Relaxed structures from a DFT study of one Pt atom on free-standing monolayer 1H-TaS2 with O in place of one S of the upper face

They can include metastable forms and reference structures, such as a clean host or a free molecule. Learned potentials proposed many of the starting structures, and made any amorphous part.

A slab (OPtS31Ta16), relaxed in rev-vdW-DF2:
49
Lattice="13.3021 0 0 -6.6511 11.52 0 0 0 17" pbc="T T F"
S -6.641 11.507 6.243
S 3.342 0.043 6.367
S 6.665 0.038 6.387
S 9.986 0.048 6.385
S 1.678 2.883 6.434
S 5.008 2.89 6.437
S 8.322 2.889 6.432
S -3.315 5.781 6.425
S 0.006 5.807 6.422
S 3.345 5.783 6.428
S 6.661 5.778 6.405
S -1.651 8.657 6.42
S 1.676 8.658 6.435
S -1.652 2.887 6.453
S -4.98 8.644 6.474
S 5.01 8.647 6.473
Ta 1.654 0.884 7.937
Ta 11.692 0.881 7.959
Ta 5.009 0.957 7.982
Ta 8.307 0.961 7.987
Ta 0.031 3.879 7.979
Ta 3.371 3.862 7.997
Ta 6.67 3.88 8.007
Ta 9.939 3.87 8
Ta -1.677 6.737 7.99
Ta 1.704 6.716 7.992
Ta 5.041 6.687 8.015
Ta 8.291 6.677 8.012
Ta -3.296 9.685 7.968
Ta 0.004 9.686 7.973
Ta 3.334 9.683 7.974
Ta 6.667 9.692 7.962
O 0.018 0.165 8.915
S 1.65 2.847 9.513
S -1.628 2.86 9.509
S -4.883 8.631 9.532
S 4.914 8.634 9.539
S -1.638 8.673 9.531
S 1.659 8.672 9.522
S 3.3 0.046 9.557
S 6.66 0.025 9.577
S 10.018 0.053 9.559
S 4.999 2.874 9.554
S 8.327 2.874 9.564
S -3.297 5.766 9.578
S 0.005 5.797 9.553
S 3.325 5.763 9.577
S 6.662 5.769 9.616
Pt 6.671 9.356 10.758

A slab (OPtS31Ta16), relaxed in rev-vdW-DF2:
49
Lattice="13.3021 0 0 -6.6511 11.52 0 0 0 17" pbc="T T F"
S -4.67 8.481 6.623
S 0.04 0.071 6.912
S 6.696 0.003 7.023
S 3.338 0.053 6.951
S 5.001 2.861 7.01
S -3.243 5.676 6.962
S 6.636 5.723 6.956
S 4.814 8.525 7.022
S -1.528 8.611 6.966
S 8.348 2.841 7.054
S 1.642 2.92 7.065
S 0.021 5.764 7.056
S 3.27 5.758 7.05
S 10.031 0.001 7.207
S 11.663 2.816 7.166
S 1.722 8.677 7.153
Ta 6.822 9.416 7.751
Ta 8.361 6.643 8.443
Ta -3.212 9.606 8.422
Ta 5.024 0.941 8.573
Ta 1.735 1.009 8.589
Ta 3.395 3.844 8.594
Ta 6.65 3.829 8.575
Ta 9.929 3.884 8.633
Ta 5.001 6.559 8.603
Ta -1.669 6.727 8.58
Ta -0.026 9.652 8.631
Ta 8.252 0.968 8.661
Ta -0.004 3.903 8.659
Ta 1.644 6.72 8.66
Ta 11.62 0.955 8.833
Ta 3.285 9.618 8.829
O 0.099 0.585 9.714
S 8.23 8.719 9.768
Pt 5.98 10.202 9.952
S -3.358 5.819 10.143
S 6.724 5.782 10.115
S -1.724 8.656 10.127
S -3.359 11.477 10.097
S 6.598 0.011 10.219
S -1.695 2.95 10.246
S 1.693 2.917 10.165
S 5.008 2.858 10.153
S 8.29 2.91 10.191
S 3.31 5.72 10.199
S -0.044 5.801 10.215
S 9.861 0.089 10.344
S 1.566 8.642 10.254
S 4.734 8.365 10.377

A slab (OPtS31Ta16), relaxed in rev-vdW-DF2:
49
Lattice="13.3021 0 0 -6.6511 11.52 0 0 0 17" pbc="T T F"
S 4.528 9.001 6.23
S -4.767 8.356 7.025
S 10.043 0.218 7.247
S 1.559 8.527 7.21
S 6.636 0.064 7.285
S -1.669 8.652 7.333
S 3.286 0.042 7.393
S 0.04 0.133 7.382
S 4.985 2.913 7.432
S 8.343 2.923 7.397
S -3.282 5.69 7.36
S 0.016 5.775 7.394
S -1.611 2.927 7.478
S 1.68 2.924 7.52
S 6.584 5.855 7.5
Ta 6.205 8.281 7.546
S 3.431 5.824 7.571
Ta 3.233 9.694 8.478
Ta 0.01 9.679 8.827
Ta 5.033 0.963 8.925
Ta 8.301 0.957 8.882
Ta -1.682 6.758 8.928
Ta -3.435 9.562 8.857
Ta 11.732 1.006 9.035
Ta 6.694 3.85 8.998
Ta 9.967 3.877 9.008
Ta 0.006 3.952 9.048
Ta 8.502 6.626 8.976
Ta 1.657 6.707 8.956
Ta 1.672 0.996 9.085
Ta 3.405 3.859 9.063
Pt 6.834 10.087 9.177
Ta 5.047 6.301 9.479
S 4.982 8.648 9.784
O 0.029 0.649 10.149
S 1.764 8.73 10.31
S 3.366 11.412 10.344
S -1.658 8.716 10.404
S 8.36 2.81 10.526
S 8.288 8.665 10.464
S -3.298 11.487 10.503
S 0.028 11.5 10.468
S 5.038 2.827 10.562
S -1.654 2.935 10.579
S 1.692 2.943 10.603
S -3.248 5.785 10.591
S -0.012 5.884 10.558
S 3.151 5.747 10.764
S 6.871 5.66 10.77

A slab (OPtS31Ta16), relaxed in rev-vdW-DF2:
49
Lattice="13.3021 0 0 -6.6511 11.52 0 0 0 17" pbc="T T F"
S 9.365 0.349 6.126
S 6.715 10.908 6.632
S -1.71 3.436 7.108
Pt -0.458 1.537 7.226
S 1.699 2.983 7.346
S 8.29 3.108 7.266
S -0.186 11.434 7.276
S 3.231 0.029 7.449
S 4.934 2.921 7.393
S -1.653 8.663 7.447
Ta 4.425 11.147 7.358
S 3.291 5.827 7.518
S 6.613 5.83 7.487
S -3.335 5.872 7.464
S 0.066 5.944 7.46
S -4.935 8.574 7.452
S 4.814 8.696 7.595
S 1.736 8.773 7.677
Ta 8.177 1.071 8.471
Ta -0.052 3.963 8.874
Ta 4.972 1.013 8.952
Ta 1.61 1.065 9.003
Ta 3.379 3.878 9.024
Ta 6.582 3.863 8.968
Ta 10.044 3.918 9
Ta 6.756 9.52 8.97
Ta -3.286 9.616 9.013
Ta 4.958 6.696 9.123
Ta 8.316 6.714 9.067
Ta -1.645 6.782 9.052
Ta 1.68 6.762 9.125
Ta -0.073 9.627 9.054
S 10.234 0.141 9.523
Ta 3.297 9.268 9.57
O -6.321 11.292 9.66
S 8.355 2.751 10.335
S 6.797 0.115 10.386
S 11.628 2.863 10.36
S 3.318 0.04 10.535
S 1.604 2.889 10.518
S 4.993 2.858 10.568
S -0.014 5.728 10.593
S 6.675 5.696 10.616
S -3.328 5.772 10.599
S -4.939 8.675 10.596
S -1.683 8.69 10.632
S 3.316 5.725 10.674
S 5.215 8.623 10.786
S 1.48 8.63 10.874

A slab (OPtS31Ta16), relaxed in rev-vdW-DF2:
49
Lattice="13.3021 0 0 -6.6511 11.52 0 0 0 17" pbc="T T F"
Pt 1.288 0.634 6.532
S 5.948 11.23 6.497
S 4.927 8.513 7.144
S -4.969 8.648 7.143
S -1.657 2.876 7.167
S -3.321 5.756 7.209
S 0.01 5.759 7.216
S -1.634 8.632 7.21
S 1.633 8.62 7.221
S 3.155 11.516 7.186
S 3.441 0.016 7.32
S 6.628 0.029 7.285
S 1.715 2.905 7.309
S 5.024 2.886 7.284
S 8.315 2.905 7.263
S 3.344 5.706 7.265
S 6.678 5.743 7.255
Ta 6.591 9.681 8.544
Ta 11.671 0.862 8.598
Ta 3.356 9.598 8.71
Ta 8.286 1.01 8.833
Ta -0.009 3.829 8.766
Ta 9.994 3.846 8.789
Ta -1.669 6.716 8.773
Ta 1.685 6.69 8.789
Ta 5.006 6.689 8.806
Ta 8.343 6.739 8.774
Ta -3.305 9.565 8.778
Ta -0.012 9.604 8.805
Ta 5.056 1.04 8.909
Ta 3.422 3.811 8.884
Ta 6.66 3.849 8.87
Ta 1.81 1.015 9.019
O 0.078 0.05 9.404
S 5.088 8.719 10.237
S 8.225 8.771 10.239
S 10.069 0.017 10.257
S 11.697 2.745 10.263
S 0.002 5.754 10.338
S 1.71 8.653 10.318
S 1.652 2.936 10.449
S 8.383 2.908 10.401
S -3.312 5.773 10.352
S 3.338 5.794 10.395
S 6.702 5.816 10.379
S -1.652 8.621 10.36
S 0.049 11.493 10.423
S 5.038 2.915 10.503
S -3.263 11.464 10.461
